Relaxed structures from a DFT study of the CsCl-type NiAl(110) / about 10 Å of melt-quenched Ta2N / CsCl-type NiAl(110) junction

They can include metastable forms and reference structures, such as a clean host or a free molecule. Learned potentials proposed many of the starting structures, and made any amorphous part.

One of the parted halves (40 Al and 40 Ni atoms), relaxed in r2SCAN with the first 32 atoms held:
80
Lattice="9.9204 0 0 3.3068 9.353 0 0 0 42" pbc="T T F"
Ni 1.653 1.169 6.5
Al 4.133 1.169 6.5
Ni 6.614 1.169 6.5
Al 9.094 1.169 6.5
Al 2.48 3.507 6.5
Ni 4.96 3.507 6.5
Al 7.44 3.507 6.5
Ni 9.92 3.507 6.5
Ni 3.307 5.846 6.5
Al 5.787 5.846 6.5
Ni 8.267 5.846 6.5
Al 10.747 5.846 6.5
Al 4.133 8.184 6.5
Ni 6.614 8.184 6.5
Al 9.094 8.184 6.5
Ni 11.574 8.184 6.5
Ni 0 0 8.525
Al 2.48 0 8.525
Ni 4.96 0 8.525
Al 7.44 0 8.525
Al 0.827 2.338 8.525
Ni 3.307 2.338 8.525
Al 5.787 2.338 8.525
Ni 8.267 2.338 8.525
Ni 1.653 4.676 8.525
Al 4.133 4.676 8.525
Ni 6.614 4.676 8.525
Al 9.094 4.676 8.525
Al 2.48 7.015 8.525
Ni 4.96 7.015 8.525
Al 7.44 7.015 8.525
Ni 9.92 7.015 8.525
Al 4.136 1.17 10.542
Al 9.097 1.173 10.543
Al 2.485 3.509 10.543
Al 7.445 3.509 10.542
Al 5.789 5.846 10.543
Al 10.75 5.85 10.543
Al 4.134 8.186 10.543
Ni 6.612 8.184 10.55
Al 9.095 8.186 10.542
Ni 1.656 1.172 10.552
Ni 6.617 1.172 10.554
Ni 4.965 3.508 10.554
Ni 9.927 3.512 10.551
Ni 3.31 5.848 10.553
Ni 8.27 5.848 10.552
Ni 11.575 8.188 10.554
Ni 0.003 0.007 12.549
Ni 4.963 0.003 12.547
Ni 1.659 4.682 12.547
Ni 6.621 4.679 12.548
Ni 4.967 7.02 12.548
Al 2.484 0.003 12.578
Al 7.445 0.006 12.583
Al 0.834 2.344 12.579
Ni 3.316 2.34 12.55
Al 5.793 2.342 12.582
Ni 8.276 2.345 12.551
Al 4.139 4.68 12.582
Al 9.1 4.683 12.578
Al 2.485 7.02 12.581
Al 7.444 7.018 12.578
Ni 9.924 7.024 12.55
Ni 1.658 1.173 14.491
Ni 6.619 1.174 14.497
Ni 4.966 3.509 14.495
Ni 9.925 3.513 14.493
Ni 8.272 5.85 14.492
Ni 3.311 5.85 14.494
Ni 6.618 8.187 14.492
Ni 11.577 8.189 14.496
Al 4.137 1.172 14.672
Al 9.1 1.174 14.674
Al 2.485 3.511 14.669
Al 7.447 3.513 14.672
Al 5.791 5.849 14.67
Al 10.752 5.849 14.668
Al 4.138 8.188 14.669
Al 9.097 8.188 14.673

One of the parted halves (40 Al, 22 N, 40 Ni and 44 Ta atoms), relaxed in r2SCAN with the first 32 atoms held:
146
Lattice="9.9204 0 0 3.3068 9.353 0 0 0 42" pbc="T T F"
Ni 1.461 0.051 33.079
Al 3.941 0.051 33.079
Ni 6.421 0.051 33.079
Al 8.901 0.051 33.079
Al 2.288 2.39 33.079
Ni 4.768 2.39 33.079
Al 7.248 2.39 33.079
Ni 9.728 2.39 33.079
Ni 3.115 4.728 33.079
Al 5.595 4.728 33.079
Ni 8.075 4.728 33.079
Al 10.555 4.728 33.079
Al 3.941 7.066 33.079
Ni 6.421 7.066 33.079
Al 8.901 7.066 33.079
Ni 11.382 7.066 33.079
Al 0.635 1.22 35.104
Ni 3.115 1.22 35.104
Al 5.595 1.22 35.104
Ni 8.075 1.22 35.104
Ni 1.461 3.559 35.104
Al 3.941 3.559 35.104
Ni 6.421 3.559 35.104
Al 8.901 3.559 35.104
Al 2.288 5.897 35.104
Ni 4.768 5.897 35.104
Al 7.248 5.897 35.104
Ni 9.728 5.897 35.104
Ni 3.115 8.235 35.104
Al 5.595 8.235 35.104
Ni 8.075 8.235 35.104
Al 10.555 8.235 35.104
N 7.687 2.27 16.415
Ta 9.703 6.506 16.454
N 4.72 6.788 16.459
Ta 2.663 7.2 16.852
N 10.804 8.258 16.884
Ta 4.848 8.776 16.943
N 6.301 4.514 17.045
Ta 6.739 6.564 17.028
Ta 8.361 4.023 17.115
Ta 4.211 4.718 17.194
Ta 8.32 0.717 17.413
N 6.805 8.817 17.426
Ta 5.97 2.437 17.54
Ta 8.828 8.776 17.582
N 2.567 3.21 17.778
Ta 11.37 5.071 17.83
Ta 3.333 1.35 18.51
Ta 10.58 2.677 18.636
Ta 8.999 5.93 19.173
Ta 6.199 4.862 19.262
Ta 11.068 7.763 19.31
Ta 3.901 9.347 19.292
N 6.594 2.741 19.375
Ta 3.881 6.609 19.423
N 8.448 0.565 19.502
Ta 6.83 7.853 19.524
Ta 3.054 3.913 19.765
Ta 6.297 0.617 19.886
N 2.439 0.171 20.306
Ta 8.312 2.961 20.464
N 5.691 6.472 20.662
Ta 5.107 2.835 20.863
N 2.811 5.478 20.93
N 10.294 6.569 20.867
Ta 1.653 1.924 21.219
Ta 10.6 4.585 21.331
Ta 8.886 0.246 21.571
Ta 3.948 0.419 21.732
Ta 7.463 5.739 21.71
Ta 4.98 8.125 21.909
Ta 4.617 5.292 22.07
Ta 9.515 8.141 22.06
Ta 12.013 6.867 22.186
N 8.672 4.096 22.253
Ta 6.425 1.638 22.881
N 5.255 3.44 22.86
N 1.411 3.296 22.951
N 3.41 8.417 23.15
Ta 9.461 2.381 23.278
N 8.365 6.651 23.256
N 6.447 8.699 23.329
Ta 3.355 2.684 23.414
N 9.744 9.183 24.098
Ta 8.396 4.637 24.313
N 11.558 6.765 24.308
Ta 6.537 6.916 24.418
Ta 11.804 8.872 24.435
Ta 1.489 0.036 24.523
Ta 11.273 4.73 24.51
Ta 3.739 6.591 24.598
Ta 4.471 0.248 24.694
Ta 5.697 4.103 24.708
Ta 9.562 7.158 24.846
N 2.866 1.554 24.925
N 9.678 1.225 24.952
Ta 7.393 1.857 25.273
Ni 2.86 1.28 26.801
Al 10.309 1.269 26.845
Ni 4.9 5.84 26.802
Al 5.694 8.158 26.841
Al 3.864 3.602 26.88
Al 7.334 5.824 26.858
Ni 8.151 8.11 26.896
Ni 3.279 8.151 26.874
Al 8.917 3.587 26.982
Ni 9.79 5.832 26.991
Al 2.336 5.893 27.025
Al 5.492 1.22 27.143
Ni 6.397 3.537 27.107
Ni 1.428 3.625 27.055
Al 10.657 8.334 27.112
Ni 7.985 1.296 27.509
Ni 1.496 0.026 28.865
Ni 6.472 7.064 28.933
Al 3.933 0.048 28.962
Al 2.266 2.364 28.968
Ni 9.708 2.383 29.049
Ni 3.117 4.695 29.049
Al 5.578 4.768 29.021
Ni 8.083 4.777 29.009
Al 3.994 7.033 28.958
Al 8.938 7.084 28.999
Ni 6.421 0.08 29.14
Ni 4.703 2.435 29.068
Al 10.552 4.712 29.059
Ni 11.421 6.999 29.051
Al 12.302 9.289 29.082
Al 7.167 2.501 29.214
Al 0.652 1.182 31.028
Ni 3.105 1.213 31.029
Ni 1.434 3.512 31.05
Al 7.251 5.933 31.038
Al 5.611 8.237 30.997
Ni 8.093 8.262 31.042
Al 5.577 1.245 31.085
Ni 8.106 1.21 31.061
Al 3.921 3.563 31.073
Ni 6.396 3.632 31.128
Al 8.895 3.573 31.071
Al 2.29 5.87 31.065
Ni 4.765 5.913 31.053
Ni 9.722 5.9 31.06
Ni 3.15 8.187 31.083
Al 10.577 8.219 31.07

One of the parted halves (32 Al and 32 Ni atoms), relaxed in r2SCAN with the first 32 atoms held:
64
Lattice="9.9204 0 0 3.3068 9.353 0 0 0 42" pbc="T T F"
Ni 1.653 1.169 6.5
Al 4.133 1.169 6.5
Ni 6.614 1.169 6.5
Al 9.094 1.169 6.5
Al 2.48 3.507 6.5
Ni 4.96 3.507 6.5
Al 7.44 3.507 6.5
Ni 9.92 3.507 6.5
Ni 3.307 5.846 6.5
Al 5.787 5.846 6.5
Ni 8.267 5.846 6.5
Al 10.747 5.846 6.5
Al 4.133 8.184 6.5
Ni 6.614 8.184 6.5
Al 9.094 8.184 6.5
Ni 11.574 8.184 6.5
Ni 0 0 8.525
Al 2.48 0 8.525
Ni 4.96 0 8.525
Al 7.44 0 8.525
Al 0.827 2.338 8.525
Ni 3.307 2.338 8.525
Al 5.787 2.338 8.525
Ni 8.267 2.338 8.525
Ni 1.653 4.676 8.525
Al 4.133 4.676 8.525
Ni 6.614 4.676 8.525
Al 9.094 4.676 8.525
Al 2.48 7.015 8.525
Ni 4.96 7.015 8.525
Al 7.44 7.015 8.525
Ni 9.92 7.015 8.525
Ni 1.653 1.17 10.52
Al 4.133 1.169 10.55
Ni 6.613 1.169 10.52
Al 9.093 1.169 10.549
Al 2.48 3.507 10.549
Ni 4.961 3.507 10.519
Al 7.44 3.507 10.549
Ni 9.92 3.508 10.519
Ni 3.307 5.846 10.52
Al 5.787 5.845 10.549
Ni 8.268 5.845 10.52
Al 10.748 5.846 10.549
Al 4.133 8.184 10.55
Ni 6.614 8.184 10.519
Al 9.093 8.184 10.55
Ni 11.573 8.184 10.519
Ni 0 0.001 12.459
Ni 4.96 0 12.459
Ni 3.307 2.338 12.459
Ni 8.267 2.339 12.459
Ni 1.653 4.676 12.459
Ni 6.614 4.676 12.459
Ni 4.96 7.014 12.458
Ni 9.92 7.014 12.459
Al 2.48 0 12.643
Al 7.44 0 12.644
Al 0.827 2.338 12.643
Al 5.786 2.339 12.644
Al 4.134 4.676 12.643
Al 9.094 4.676 12.644
Al 2.48 7.015 12.644
Al 7.44 7.015 12.644

One of the parted halves (48 Al, 22 N, 48 Ni and 44 Ta atoms), relaxed in r2SCAN with the first 32 atoms held:
162
Lattice="9.9204 0 0 3.3068 9.353 0 0 0 42" pbc="T T F"
Ni 0.356 0.494 33.118
Al 2.836 0.494 33.118
Ni 5.316 0.494 33.118
Al 7.796 0.494 33.118
Al 1.182 2.832 33.118
Ni 3.662 2.832 33.118
Al 6.142 2.832 33.118
Ni 8.623 2.832 33.118
Ni 2.009 5.17 33.118
Al 4.489 5.17 33.118
Ni 6.969 5.17 33.118
Al 9.449 5.17 33.118
Al 2.836 7.508 33.118
Ni 5.316 7.508 33.118
Al 7.796 7.508 33.118
Ni 10.276 7.508 33.118
Ni 2.009 1.663 35.143
Al 4.489 1.663 35.143
Ni 6.969 1.663 35.143
Al 9.449 1.663 35.143
Al 2.836 4.001 35.143
Ni 5.316 4.001 35.143
Al 7.796 4.001 35.143
Ni 10.276 4.001 35.143
Ni 3.662 6.339 35.143
Al 6.142 6.339 35.143
Ni 8.623 6.339 35.143
Al 11.103 6.339 35.143
Al 4.489 8.678 35.143
Ni 6.969 8.678 35.143
Al 9.449 8.678 35.143
Ni 11.929 8.678 35.143
Ni 8.445 5.707 14.241
Ni 1.248 1.358 14.306
Al 6.001 5.636 14.383
Al 4.403 7.983 14.366
Al 3.931 1.079 14.506
Al 9.295 8.015 14.524
Ni 4.96 3.349 14.575
Ni 6.855 8.022 14.574
Al 7.374 3.29 14.725
Ni 9.796 3.381 14.677
Al 10.865 5.548 15.03
Ni 3.539 5.662 14.962
Ni 11.87 7.717 14.97
Ni 6.337 1.013 15.156
Al 2.6 3.343 15.195
Al 8.878 0.82 15.587
Ta 1.815 0.466 16.361
Ta 8.328 5.266 16.587
Ta 5.247 4.216 16.819
Ta 6.191 7.088 16.773
Ta 10.317 3.044 16.976
N 10.376 5.44 17.033
Ta 3.365 7.793 16.967
Ta 4.856 0.174 17.066
N 8.226 7.369 17.161
Ta 10.422 7.711 17.181
Ta 7.223 2.34 17.39
N 4.48 6.07 17.356
Ta 2.523 5.22 17.474
N 5.146 2.209 17.657
N 3.012 0.298 18.022
Ta 3.115 2.407 18.008
N 8.694 3.695 18.083
Ta 9.024 0.561 18.556
N 1.597 3.656 18.614
N 10.031 7.096 19.156
Ta 7.248 4.554 19.302
Ta 10.035 5.001 19.275
Ta 7.886 7.114 19.259
N 7.363 1.486 19.364
Ta 4.933 6.154 19.477
N 0.541 1.21 19.676
Ta 12.04 7.164 19.695
Ta 5.502 2.486 19.772
Ta 9.824 9.096 19.838
Ta 3.616 0.317 20.019
N 3.385 2.331 20.087
N 6.046 7.795 20.128
Ta 2.839 4.282 20.274
N 8.508 5.671 20.641
Ta 4.223 8.783 20.554
N 6.855 3.485 21.037
Ta 10.339 2.21 21.354
N 11.417 6.44 21.721
Ta 7.579 1.716 21.868
Ta 5.425 4.519 21.984
Ta 8.439 4.265 22.184
Ta 9.33 6.771 22.249
Ta 3.125 2.23 22.285
Ta 3.581 6.624 22.295
Ta 6.344 7.778 22.307
Ta 11.461 8.478 22.255
Ta 5.224 0.283 22.38
N 3.371 4.427 22.36
Ta 11.225 4.585 22.692
Ta 0.611 0.111 23.4
N 1.299 2.209 23.361
N 5.364 6.049 23.396
N 7.667 2.541 23.806
N 10.384 7.636 24.041
N 3.707 2.755 24.333
N 5.319 0.534 24.407
Ta 7.081 5.298 24.395
Ta 9.599 2.766 24.464
Ta 3.923 4.793 24.507
Ta 5.753 2.598 24.658
Ta 7.506 0.431 24.755
Ta 3.164 0.872 24.792
Ta 5.287 7.544 24.823
Ta 8.245 7.896 24.807
Ta 9.95 5.547 24.855
Ta 12.301 7.373 24.892
Ni 5.435 4.075 26.775
Al 7.889 3.971 26.866
Ni 3.792 6.34 26.898
Al 9.381 1.59 26.976
Ni 6.924 1.718 27.039
Ni 10.32 3.905 26.975
Al 2.85 3.989 27.032
Al 6.285 6.344 27.007
Ni 8.688 6.297 26.998
Ni 6.863 8.741 27.001
Al 4.375 8.771 27.004
Ni 1.977 1.68 27.112
Al 4.48 1.71 27.149
Ni 11.854 8.648 27.126
Al 11.175 6.28 27.202
Al 9.446 8.69 27.16
Ni 8.577 2.831 29.028
Al 6.113 2.865 29.038
Ni 7.003 5.142 28.986
Al 9.465 5.14 29.047
Al 4.519 5.155 28.997
Ni 5.335 7.497 29.015
Ni 0.31 0.5 29.059
Al 2.799 0.485 29.084
Ni 5.263 0.516 29.113
Al 7.755 0.51 29.098
Al 1.138 2.826 29.085
Ni 3.605 2.833 29.139
Ni 2.051 5.106 29.122
Al 2.865 7.473 29.067
Al 7.804 7.504 29.051
Ni 10.287 7.497 29.135
Ni 1.97 1.644 31.109
Al 4.472 1.665 31.115
Ni 6.949 1.683 31.111
Al 9.421 1.665 31.091
Al 2.829 3.992 31.129
Ni 5.31 4.008 31.082
Al 7.785 4.007 31.076
Ni 10.25 3.992 31.114
Ni 3.683 6.321 31.091
Al 6.154 6.329 31.061
Ni 8.636 6.338 31.092
Al 11.115 6.326 31.106
Al 4.489 8.658 31.079
Ni 6.966 8.665 31.102
Al 9.447 8.681 31.11
Ni 11.946 8.676 31.1
